Relaxed crystal structures

Ba4Ti11O26 (P1), relaxed in r2SCAN+rVV10:
{"group": "P1", "cell": {"a": 7.779, "b": 7.785, "c": 9.907, "alpha": 76.32, "beta": 66.95, "gamma": 75.67}, "sites": [["Ba", "1a", 0, 0, 0], ["Ba", "1a", 0.2097, 0.2002, 0.4684], ["Ba", "1a", 0.4924, 0.9848, 0.9967], ["Ba", "1a", 0.7145, 0.2062, 0.4561], ["Ti", "1a", 0.1048, 0.3522, 0.1358], ["Ti", "1a", 0.1162, 0.8686, 0.318], ["Ti", "1a", 0.2372, 0.4549, 0.8035], ["Ti", "1a", 0.3658, 0.5858, 0.4651], ["Ti", "1a", 0.4569, 0.7782, 0.6841], ["Ti", "1a", 0.5767, 0.3566, 0.1302], ["Ti", "1a", 0.6139, 0.8745, 0.327], ["Ti", "1a", 0.7206, 0.4545, 0.8019], ["Ti", "1a", 0.839, 0.6149, 0.0105], ["Ti", "1a", 0.8632, 0.5859, 0.4663], ["Ti", "1a", 0.9631, 0.7734, 0.6757], ["O", "1a", 0.0718, 0.1169, 0.2456], ["O", "1a", 0.0969, 0.5752, 0.9928], ["O", "1a", 0.0967, 0.6354, 0.4782], ["O", "1a", 0.2178, 0.2536, 0.9417], ["O", "1a", 0.2168, 0.8002, 0.1498], ["O", "1a", 0.234, 0.7117, 0.6643], ["O", "1a", 0.3362, 0.3774, 0.6167], ["O", "1a", 0.3408, 0.3233, 0.1476], ["O", "1a", 0.3532, 0.9098, 0.8196], ["O", "1a", 0.3615, 0.8388, 0.35], ["O", "1a", 0.4635, 0.4469, 0.3209], ["O", "1a", 0.4708, 0.5133, 0.7894], ["O", "1a", 0.4958, 0.9599, 0.519], ["O", "1a", 0.6037, 0.6193, 0.4695], ["O", "1a", 0.6219, 0.1046, 0.232], ["O", "1a", 0.612, 0.5747, 0.9929], ["O", "1a", 0.7032, 0.2519, 0.9389], ["O", "1a", 0.7287, 0.7674, 0.149], ["O", "1a", 0.733, 0.7111, 0.6667], ["O", "1a", 0.8334, 0.3794, 0.1299], ["O", "1a", 0.8458, 0.3755, 0.6175], ["O", "1a", 0.8567, 0.8315, 0.3548], ["O", "1a", 0.857, 0.8436, 0.8569], ["O", "1a", 0.9638, 0.5084, 0.8071], ["O", "1a", 0.9801, 0.4524, 0.3204], ["O", "1a", 0.9767, 0.9732, 0.5447]]}

BaSrO2 (R-3m), relaxed in r2SCAN+rVV10:
{"group": "R-3m", "cell": {"a": 3.759, "c": 18.55}, "sites": [["Ba", "3a", 0, 0, 0], ["Sr", "3b", 0, 0, 0.5], ["O", "6c", 0, 0, 0.2447]]}

Na2BaO2 (P-3m1), relaxed in r2SCAN+rVV10:
{"group": "P-3m1", "cell": {"a": 3.894, "c": 6.324}, "sites": [["Ba", "1a", 0, 0, 0], ["Na", "2d", "1/3", "2/3", 0.6217], ["O", "2d", "1/3", "2/3", 0.2478]]}

K2BaO2 (P-3m1), relaxed in r2SCAN+rVV10:
{"group": "P-3m1", "cell": {"a": 4.11, "c": 7.089}, "sites": [["Ba", "1a", 0, 0, 0], ["K", "2d", "1/3", "2/3", 0.6387], ["O", "2d", "1/3", "2/3", 0.2112]]}

K2Ba2O3 (R-3m), relaxed in r2SCAN+rVV10:
{"group": "R-3m", "cell": {"a": 4.017, "c": 31.387}, "sites": [["Ba", "6c", 0, 0, 0.3826], ["K", "6c", 0, 0, 0.1338], ["O", "3a", 0, 0, 0], ["O", "6c", 0, 0, 0.235]]}

Na2Ba2O3 (R-3m), relaxed in r2SCAN+rVV10:
{"group": "R-3m", "cell": {"a": 3.896, "c": 28.537}, "sites": [["Ba", "6c", 0, 0, 0.3891], ["Na", "6c", 0, 0, 0.1398], ["O", "3a", 0, 0, 0], ["O", "6c", 0, 0, 0.2225]]}

Na2Ba3O4 (R-3m), relaxed in r2SCAN+rVV10:
{"group": "R-3m", "cell": {"a": 3.898, "c": 38.098}, "sites": [["Ba", "3a", 0, 0, 0], ["Ba", "6c", 0, 0, 0.417], ["Na", "6c", 0, 0, 0.1868], ["O", "6c", 0, 0, 0.2915], ["O", "6c", 0, 0, 0.1248]]}

Na2Ba3O4 (P-3m1), relaxed in r2SCAN+rVV10:
{"group": "P-3m1", "cell": {"a": 3.83, "c": 13.091}, "sites": [["Ba", "1a", 0, 0, 0], ["Ba", "2c", 0, 0, 0.2544], ["Na", "2d", "1/3", "2/3", 0.441], ["O", "2d", "1/3", "2/3", 0.1275], ["O", "2d", "1/3", "2/3", 0.6229]]}

BaO (P63/mmc), relaxed in r2SCAN+rVV10:
{"group": "P6_3/mmc", "cell": {"a": 3.79, "c": 6.7}, "sites": [["Ba", "2a", 0, 0, 0], ["O", "2c", "1/3", "2/3", 0.25]]}

Na2Ba2O3 (P63/mmc), relaxed in r2SCAN+rVV10:
{"group": "P6_3/mmc", "cell": {"a": 3.846, "c": 19.461}, "sites": [["Ba", "4e", 0, 0, 0.1648], ["Na", "4f", "1/3", "2/3", 0.9603], ["O", "4f", "1/3", "2/3", 0.0825], ["O", "2d", "1/3", "2/3", 0.75]]}

Na2Ba2O3 (R-3m), relaxed in r2SCAN+rVV10:
{"group": "R-3m", "cell": {"a": 3.782, "c": 29.451}, "sites": [["Ba", "6c", 0, 0, 0.3892], ["Na", "6c", 0, 0, 0.193], ["O", "3a", 0, 0, 0], ["O", "6c", 0, 0, 0.1117]]}

BaO (P63/mmc), relaxed in r2SCAN+rVV10:
{"group": "P6_3/mmc", "cell": {"a": 3.765, "c": 6.589}, "sites": [["O", "2a", 0, 0, 0], ["Ba", "2c", "1/3", "2/3", 0.25]]}

K2Ba4O5 (R-3m), relaxed in r2SCAN+rVV10:
{"group": "R-3m", "cell": {"a": 3.818, "c": 53.736}, "sites": [["Ba", "6c", 0, 0, 0.3029], ["Ba", "6c", 0, 0, 0.4247], ["K", "6c", 0, 0, 0.1887], ["O", "3a", 0, 0, 0], ["O", "6c", 0, 0, 0.061], ["O", "6c", 0, 0, 0.1219]]}

Na2Ba4O5 (R-3m), relaxed in r2SCAN+rVV10:
{"group": "R-3m", "cell": {"a": 3.775, "c": 49.233}, "sites": [["Ba", "6c", 0, 0, 0.2999], ["Ba", "6c", 0, 0, 0.4336], ["Na", "6c", 0, 0, 0.1825], ["O", "3a", 0, 0, 0], ["O", "6c", 0, 0, 0.0669], ["O", "6c", 0, 0, 0.1337]]}

Na2Ba4O5 (P-3m1), relaxed in r2SCAN+rVV10:
{"group": "P-3m1", "cell": {"a": 3.899, "c": 15.884}, "sites": [["Ba", "2d", "1/3", "2/3", 0.1004], ["Ba", "2c", 0, 0, 0.3009], ["Na", "2d", "1/3", "2/3", 0.5483], ["O", "1a", 0, 0, 0], ["O", "2d", "1/3", "2/3", 0.7993], ["O", "2d", "1/3", "2/3", 0.3996]]}

Na2Ba4O5 (P-1), relaxed in r2SCAN+rVV10:
{"group": "P-1", "cell": {"a": 5.544, "b": 7.065, "c": 6.619, "alpha": 80.59, "beta": 66.11, "gamma": 63.11}, "sites": [["Ba", "2i", 0.7603, 0.6177, 0.7938], ["Ba", "2i", 0.6289, 0.1983, 0.5869], ["Na", "2i", 0.0689, 0.1564, 0.9537], ["O", "1d", 0.5, 0, 0], ["O", "2i", 0.1028, 0.2084, 0.6001], ["O", "2i", 0.7123, 0.4232, 0.2013]]}
